Relaxed structures: Fm-3m MgO(100) on P42/nmc ZrO2(001)

8 cells of MgO(100) on 5 of ZrO2(001), with [010] along [120]; the film is strained by −3.9% and −3.9% in the plane and +2.5% along its normal. The learned potential PET-MAD placed the film on the substrate, for up to three pairs of terminations. DFT then relaxed up to 6 Å on each side of the interface, with the rest of the substrate held and the rest of the film rigid, and the same atoms of each slab alone.

The strained slab of Fm-3m MgO(100) alone (72 Mg and 72 O atoms), relaxed in r2SCAN+rVV10:
144
Lattice="3.5958 7.1917 0 -7.1917 3.5958 0 0 0 30.24" pbc="T T F"
Mg 0.745 1.813 6.526
O -1.053 2.712 6.49
Mg -2.851 3.611 6.526
O 1.644 3.611 6.49
O -4.649 4.51 6.49
Mg -0.154 4.51 6.526
O -1.952 5.409 6.49
Mg 2.543 5.409 6.526
Mg -3.75 6.308 6.526
O 0.745 6.308 6.49
Mg -1.053 7.207 6.526
O 3.442 7.206 6.49
O -2.851 8.105 6.49
Mg 1.644 8.105 6.526
O -0.154 9.004 6.49
Mg -1.952 9.903 6.526
O 0.745 1.813 8.669
Mg -1.053 2.712 8.663
O -2.851 3.611 8.669
Mg 1.644 3.611 8.663
Mg -4.649 4.51 8.663
O -0.154 4.51 8.669
Mg -1.952 5.409 8.663
O 2.543 5.409 8.669
O -3.75 6.308 8.669
Mg 0.745 6.308 8.663
O -1.053 7.207 8.669
Mg 3.442 7.207 8.663
Mg -2.851 8.105 8.663
O 1.644 8.105 8.669
Mg -0.154 9.004 8.663
O -1.952 9.903 8.669
Mg 0.745 1.813 10.821
O -1.053 2.712 10.822
Mg -2.851 3.611 10.821
O 1.644 3.611 10.822
O -4.649 4.51 10.822
Mg -0.154 4.51 10.821
O -1.952 5.409 10.822
Mg 2.543 5.409 10.821
Mg -3.75 6.308 10.821
O 0.745 6.307 10.822
Mg -1.053 7.206 10.821
O 3.442 7.206 10.822
O -2.851 8.105 10.822
Mg 1.644 8.105 10.821
O -0.154 9.004 10.822
Mg -1.952 9.903 10.821
O 0.745 1.813 12.975
Mg -1.052 2.712 12.975
O -2.85 3.611 12.975
Mg 1.644 3.611 12.975
Mg -4.648 4.51 12.975
O -0.154 4.51 12.975
Mg -1.952 5.409 12.975
O 2.543 5.409 12.975
O -3.749 6.308 12.975
Mg 0.745 6.308 12.975
O -1.052 7.207 12.975
Mg 3.442 7.207 12.975
Mg -2.85 8.105 12.975
O 1.644 8.105 12.975
Mg -0.154 9.004 12.975
O -1.951 9.903 12.975
Mg 0.745 1.813 15.12
O -1.052 2.712 15.12
Mg -2.85 3.611 15.12
O 1.644 3.611 15.12
O -4.648 4.51 15.12
Mg -0.154 4.51 15.12
O -1.952 5.409 15.12
Mg 2.543 5.409 15.12
Mg -3.749 6.308 15.12
O 0.745 6.308 15.12
Mg -1.052 7.207 15.12
O 3.442 7.207 15.12
O -2.85 8.105 15.12
Mg 1.644 8.105 15.12
O -0.154 9.004 15.12
Mg -1.951 9.903 15.12
O 0.745 1.813 17.265
Mg -1.052 2.712 17.265
O -2.85 3.611 17.265
Mg 1.644 3.611 17.265
Mg -4.648 4.51 17.265
O -0.154 4.51 17.265
Mg -1.952 5.409 17.265
O 2.543 5.409 17.265
O -3.749 6.308 17.265
Mg 0.745 6.308 17.265
O -1.052 7.207 17.265
Mg 3.442 7.207 17.265
Mg -2.85 8.105 17.265
O 1.644 8.105 17.265
Mg -0.154 9.004 17.265
O -1.951 9.903 17.265
Mg 0.744 1.812 19.413
O -1.054 2.712 19.392
Mg -2.852 3.61 19.413
O 1.643 3.611 19.392
O -4.65 4.51 19.392
Mg -0.155 4.509 19.413
O -1.953 5.408 19.392
Mg 2.542 5.408 19.413
Mg -3.751 6.307 19.413
O 0.744 6.307 19.392
Mg -1.054 7.206 19.413
O 3.441 7.206 19.392
O -2.852 8.105 19.392
Mg 1.643 8.105 19.413
O -0.155 9.004 19.392
Mg -1.953 9.903 19.413
O 0.742 1.812 21.534
O -2.854 3.61 21.534
O -0.157 4.509 21.534
O 2.54 5.408 21.534
O -3.752 6.307 21.534
O -1.056 7.206 21.534
O 1.641 8.105 21.534
O -1.955 9.903 21.534
Mg -1.056 2.711 21.553
Mg 1.641 3.61 21.553
Mg -4.652 4.509 21.553
Mg -1.955 5.408 21.553
Mg 0.742 6.307 21.553
Mg 3.439 7.206 21.553
Mg -2.854 8.105 21.553
Mg -0.157 9.004 21.553
Mg 0.742 1.812 23.692
O -1.056 2.711 23.701
Mg -2.854 3.61 23.692
O 1.641 3.61 23.701
O -4.652 4.509 23.701
Mg -0.157 4.509 23.692
O -1.955 5.408 23.701
Mg 2.54 5.408 23.692
Mg -3.753 6.307 23.692
O 0.742 6.307 23.701
Mg -1.056 7.206 23.692
O 3.439 7.206 23.701
O -2.854 8.105 23.701
Mg 1.641 8.105 23.692
O -0.157 9.004 23.701
Mg -1.955 9.903 23.692
